Relaxed structures from a DFT study of the gas-phase protolysis GeCl4 + CH3OH → GeCl3OCH3 + HCl

They can include metastable forms and fragments. Learned potentials proposed many of the starting structures.

A free molecule (1 C, 3 Cl, 1 Ge, 3 H and 1 O atoms, singlet), relaxed in ωB97X-D3(BJ):
9
pbc="F F F"
C -0.722 -0.305 1.217
H -0.63 -0.43 2.305
H -1.447 0.501 1.01
H -1.094 -1.247 0.779
O 0.575 0.023 0.719
Ge 0.77 0.285 -0.99
Cl 2.793 0.75 -1.324
Cl 0.225 -1.452 -2.075
Cl -0.471 1.875 -1.641
